Relaxed structures from a DFT study of Si3Ge (P-4m2) with C on 0.694% of the Si sites (2.5×10²⁰ cm⁻³); ordered alloy, periodic array of neutral dopants, site beside 4 Si, at the undoped r2SCAN lattice

They can include metastable forms, forms that only their symmetry keeps from distorting, and reference structures, such as a clean host or a free molecule. Many lattices were held, and may come from another functional.

A doped cell (1 C, 48 Ge and 143 Si atoms), relaxed in r2SCAN on the undoped crystal's lattice:
192
Lattice="15.5421 0 0 0 15.5421 0 0 0 16.4779" pbc="T T T"
Ge 7.767 0.005 0.008
Ge 11.661 0.005 0.008
Ge 7.767 3.88 0.008
Ge 11.661 3.88 0.008
Ge 0.004 7.773 0.001
Ge 3.882 7.773 0.001
Ge 0.004 11.654 0.001
Ge 3.882 11.654 0.001
Ge 0.056 0.048 0.076
Ge 3.83 0.048 0.076
Ge 0.056 3.837 0.076
Ge 3.83 3.837 0.076
Si 7.725 1.943 1.412
Si 11.703 1.943 1.412
Si 0.005 5.828 1.401
Si 3.881 5.828 1.401
Si 7.77 5.829 1.403
Si 11.658 5.829 1.403
Si 0.004 9.714 1.405
Si 3.882 9.714 1.405
Si 7.771 9.714 1.404
Si 11.657 9.714 1.404
Si 0.005 13.599 1.401
Si 3.881 13.599 1.401
Si 7.77 13.598 1.403
Si 11.658 13.598 1.403
Si 0.277 1.943 1.598
Si 3.609 1.943 1.598
C 1.943 1.943 2.746
Si 9.714 1.943 2.743
Si 1.943 5.735 2.736
Si 5.825 5.825 2.746
Si 9.714 5.827 2.747
Si 13.602 5.825 2.746
Si 1.943 9.714 2.749
Si 5.827 9.714 2.746
Si 9.714 9.714 2.746
Si 13.601 9.714 2.746
Si 5.825 13.602 2.746
Si 9.714 13.601 2.747
Si 13.602 13.602 2.746
Si 1.943 13.693 2.736
Si 5.735 1.943 2.756
Si 13.693 1.943 2.756
Si 1.943 0.277 3.895
Si 1.943 3.609 3.895
Si 5.828 0.005 4.091
Si 9.714 0.004 4.087
Si 13.599 0.005 4.091
Si 5.828 3.881 4.091
Si 9.714 3.882 4.087
Si 13.599 3.881 4.091
Si 1.943 7.725 4.081
Si 5.829 7.77 4.089
Si 9.714 7.771 4.089
Si 13.598 7.77 4.089
Si 1.943 11.703 4.081
Si 5.829 11.658 4.089
Si 9.714 11.657 4.089
Si 13.598 11.658 4.089
Ge 0.048 0.056 5.417
Ge 3.837 0.056 5.417
Ge 0.048 3.83 5.417
Ge 3.837 3.83 5.417
Ge 7.773 0.004 5.492
Ge 11.654 0.004 5.492
Ge 7.773 3.882 5.492
Ge 11.654 3.882 5.492
Ge 0.005 7.767 5.485
Ge 3.88 7.767 5.485
Ge 7.772 7.771 5.495
Ge 11.655 7.771 5.495
Ge 0.005 11.661 5.485
Ge 3.88 11.661 5.485
Ge 7.772 11.657 5.495
Ge 11.655 11.657 5.495
Si 0.031 5.793 6.841
Si 3.855 5.793 6.841
Si 0.031 13.635 6.841
Si 3.855 13.635 6.841
Si 3.889 1.943 6.888
Si 7.776 1.943 6.899
Si 11.652 1.943 6.899
Si 15.539 1.943 6.888
Si 7.77 5.824 6.894
Si 11.657 5.824 6.894
Si 0.005 9.714 6.89
Si 3.881 9.714 6.89
Si 7.773 9.714 6.901
Si 11.654 9.714 6.901
Si 7.77 13.604 6.894
Si 11.657 13.604 6.894
Si 1.943 1.943 8.23
Si 5.829 1.943 8.237
Si 9.714 1.943 8.25
Si 13.598 1.943 8.237
Si 1.943 5.817 8.223
Si 5.806 5.807 8.206
Si 9.714 5.824 8.242
Si 13.622 5.807 8.206
Si 1.943 9.714 8.239
Si 5.824 9.714 8.235
Si 13.603 9.714 8.235
Si 1.943 13.61 8.223
Si 5.806 13.62 8.206
Si 9.714 13.604 8.242
Si 13.622 13.62 8.206
Si 9.714 9.714 8.257
Si 1.943 0.004 9.579
Si 5.824 0.001 9.578
Si 9.714 0 9.594
Si 13.604 0.001 9.578
Si 1.943 3.882 9.579
Si 5.824 3.885 9.578
Si 9.714 3.886 9.594
Si 13.604 3.885 9.578
Si 1.943 7.762 9.573
Si 5.815 7.756 9.563
Si 9.714 7.759 9.595
Si 13.613 7.756 9.563
Si 1.943 11.665 9.573
Si 5.815 11.672 9.563
Si 9.714 11.668 9.595
Si 13.613 11.672 9.563
Ge 0.001 0.001 10.985
Ge 3.884 0.001 10.985
Ge 7.763 0.002 10.989
Ge 11.664 0.002 10.989
Ge 0.001 3.884 10.985
Ge 3.884 3.884 10.985
Ge 7.763 3.884 10.989
Ge 11.664 3.884 10.989
Ge 0.002 7.763 10.981
Ge 3.884 7.763 10.981
Ge 7.755 7.755 10.985
Ge 11.673 7.755 10.985
Ge 0.002 11.664 10.981
Ge 3.884 11.664 10.981
Ge 7.755 11.673 10.985
Ge 11.673 11.673 10.985
Si 0.004 1.943 12.391
Si 3.882 1.943 12.391
Si 7.762 1.943 12.397
Si 11.665 1.943 12.397
Si 0.001 5.824 12.393
Si 3.885 5.824 12.393
Si 7.756 5.815 12.408
Si 11.672 5.815 12.408
Si 0 9.714 12.377
Si 3.886 9.714 12.377
Si 7.759 9.714 12.375
Si 11.668 9.714 12.375
Si 0.001 13.604 12.393
Si 3.885 13.604 12.393
Si 7.756 13.613 12.408
Si 11.672 13.613 12.408
Si 1.943 1.943 13.74
Si 5.817 1.943 13.747
Si 9.714 1.943 13.731
Si 13.61 1.943 13.747
Si 1.943 5.829 13.734
Si 9.714 5.824 13.735
Si 1.943 9.714 13.721
Si 5.824 9.714 13.728
Si 9.714 9.714 13.714
Si 13.604 9.714 13.728
Si 1.943 13.598 13.734
Si 9.714 13.603 13.735
Si 5.807 5.806 13.765
Si 13.62 5.806 13.765
Si 5.807 13.622 13.765
Si 13.62 13.622 13.765
Si 5.793 0.031 15.129
Si 9.714 0.005 15.08
Si 13.635 0.031 15.129
Si 1.943 3.889 15.083
Si 5.793 3.855 15.129
Si 9.714 3.881 15.08
Si 13.635 3.855 15.129
Si 1.943 7.776 15.071
Si 5.824 7.77 15.077
Si 9.714 7.773 15.069
Si 13.604 7.77 15.077
Si 1.943 11.652 15.071
Si 5.824 11.657 15.077
Si 9.714 11.654 15.069
Si 13.604 11.657 15.077
Si 1.943 15.539 15.083
Ge 7.771 7.772 16.476
Ge 11.657 7.772 16.476
Ge 7.771 11.655 16.476
Ge 11.657 11.655 16.476

A doped cell (1 C, 48 Ge and 143 Si atoms), relaxed in r2SCAN on the undoped crystal's lattice:
192
Lattice="15.5421 0 0 0 15.5421 0 0 0 16.4779" pbc="T T T"
Ge 3.89 0.005 0.002
Ge 7.771 0.003 0.003
Ge 11.652 0.005 0.002
Ge 3.89 3.881 0.002
Ge 7.771 3.882 0.003
Ge 11.652 3.881 0.002
Ge 0 7.736 0.006
Ge 3.887 7.771 0
Ge 7.771 7.77 0.001
Ge 11.655 7.771 0
Ge 0 11.692 0.006
Ge 3.887 11.657 0
Ge 7.771 11.657 0.001
Ge 11.655 11.657 0
Ge 0 0.231 0.185
Ge 0 3.654 0.185
C 0 1.943 1.442
Si 3.784 1.943 1.4
Si 7.771 1.943 1.406
Si 11.758 1.943 1.4
Si 0 5.763 1.417
Si 3.883 5.827 1.403
Si 7.771 5.827 1.404
Si 11.659 5.827 1.403
Si 0 9.714 1.402
Si 3.885 9.714 1.403
Si 7.771 9.714 1.403
Si 11.657 9.714 1.403
Si 3.883 13.601 1.403
Si 7.771 13.6 1.404
Si 11.659 13.601 1.403
Si 0 13.665 1.417
Si 1.658 1.943 2.56
Si 13.884 1.943 2.56
Si 5.781 1.943 2.736
Si 9.761 1.943 2.736
Si 5.827 5.829 2.747
Si 9.715 5.829 2.747
Si 1.941 9.714 2.745
Si 5.828 9.714 2.746
Si 9.714 9.714 2.746
Si 13.601 9.714 2.745
Si 5.827 13.599 2.747
Si 9.715 13.599 2.747
Si 1.94 5.83 2.751
Si 13.602 5.83 2.751
Si 1.94 13.598 2.751
Si 13.602 13.598 2.751
Si 1.885 0.043 4.019
Si 13.657 0.043 4.019
Si 1.885 3.843 4.019
Si 13.657 3.843 4.019
Si 5.822 0.006 4.081
Si 9.72 0.006 4.081
Si 5.822 3.879 4.081
Si 9.72 3.879 4.081
Si 1.941 7.774 4.091
Si 5.828 7.772 4.092
Si 9.714 7.772 4.092
Si 13.601 7.774 4.091
Si 1.941 11.653 4.091
Si 5.828 11.655 4.092
Si 9.714 11.655 4.092
Si 13.601 11.653 4.091
Ge 3.849 0.03 5.44
Ge 11.693 0.03 5.44
Ge 3.849 3.856 5.44
Ge 11.693 3.856 5.44
Ge 7.771 0.006 5.486
Ge 0 3.893 5.491
Ge 7.771 3.88 5.486
Ge 0 7.775 5.496
Ge 3.883 7.772 5.492
Ge 7.771 7.774 5.497
Ge 11.659 7.772 5.492
Ge 0 11.652 5.496
Ge 3.883 11.656 5.492
Ge 7.771 11.654 5.497
Ge 11.659 11.656 5.492
Ge 0 15.535 5.491
Si 0 1.943 6.887
Si 3.876 1.943 6.88
Si 7.771 1.943 6.896
Si 11.667 1.943 6.88
Si 0 5.832 6.897
Si 3.866 5.807 6.863
Si 7.771 5.823 6.89
Si 11.676 5.807 6.863
Si 0 9.714 6.905
Si 3.883 9.714 6.9
Si 7.771 9.714 6.911
Si 11.659 9.714 6.9
Si 0 13.596 6.897
Si 3.866 13.621 6.863
Si 7.771 13.604 6.89
Si 11.676 13.621 6.863
Si 1.94 1.943 8.235
Si 5.82 1.943 8.23
Si 9.722 1.943 8.23
Si 13.602 1.943 8.235
Si 1.943 5.825 8.235
Si 5.815 5.815 8.22
Si 9.727 5.815 8.22
Si 13.599 5.825 8.235
Si 1.944 9.714 8.249
Si 13.599 9.714 8.249
Si 1.943 13.603 8.235
Si 5.815 13.612 8.22
Si 9.727 13.612 8.22
Si 13.599 13.603 8.235
Si 5.819 9.714 8.252
Si 9.723 9.714 8.252
Si 1.942 0.002 9.582
Si 5.822 0.002 9.578
Si 9.72 0.002 9.578
Si 13.601 0.002 9.582
Si 1.942 3.884 9.582
Si 5.822 3.883 9.578
Si 9.72 3.883 9.578
Si 13.601 3.884 9.582
Si 1.942 7.765 9.586
Si 5.815 7.756 9.582
Si 9.728 7.756 9.582
Si 13.6 7.765 9.586
Si 1.942 11.663 9.586
Si 5.815 11.672 9.582
Si 9.728 11.672 9.582
Si 13.6 11.663 9.586
Ge 0 0.003 10.988
Ge 3.882 0.001 10.988
Ge 7.771 0 10.976
Ge 11.66 0.001 10.988
Ge 0 3.882 10.988
Ge 3.882 3.885 10.988
Ge 7.771 3.885 10.976
Ge 11.66 3.885 10.988
Ge 0 7.763 10.992
Ge 3.875 7.757 11.002
Ge 7.771 7.759 10.974
Ge 11.667 7.757 11.002
Ge 0 11.665 10.992
Ge 3.875 11.671 11.002
Ge 7.771 11.669 10.974
Ge 11.667 11.671 11.002
Si 0 1.943 12.396
Si 3.886 1.943 12.39
Si 7.771 1.943 12.38
Si 11.656 1.943 12.39
Si 0 5.819 12.4
Si 3.865 5.809 12.417
Si 7.771 5.823 12.387
Si 11.677 5.809 12.417
Si 0 9.714 12.387
Si 3.883 9.714 12.389
Si 7.771 9.714 12.371
Si 11.659 9.714 12.389
Si 0 13.609 12.4
Si 3.865 13.619 12.417
Si 7.771 13.604 12.387
Si 11.677 13.619 12.417
Si 1.945 1.943 13.74
Si 5.832 1.943 13.729
Si 9.71 1.943 13.729
Si 13.597 1.943 13.74
Si 5.827 5.824 13.734
Si 9.715 5.824 13.734
Si 1.94 9.714 13.735
Si 5.831 9.714 13.725
Si 9.712 9.714 13.725
Si 13.602 9.714 13.735
Si 5.827 13.604 13.734
Si 9.715 13.604 13.734
Si 1.914 5.796 13.779
Si 13.628 5.796 13.779
Si 1.914 13.631 13.779
Si 13.628 13.631 13.779
Si 5.832 0.003 15.076
Si 9.71 0.003 15.076
Si 1.906 0.05 15.146
Si 13.636 0.05 15.146
Si 1.906 3.835 15.146
Si 13.636 3.835 15.146
Si 5.832 3.882 15.076
Si 9.71 3.882 15.076
Si 1.939 7.767 15.081
Si 5.83 7.771 15.072
Si 9.712 7.771 15.072
Si 13.603 7.767 15.081
Si 1.939 11.661 15.081
Si 5.83 11.657 15.072
Si 9.712 11.657 15.072
Si 13.603 11.661 15.081
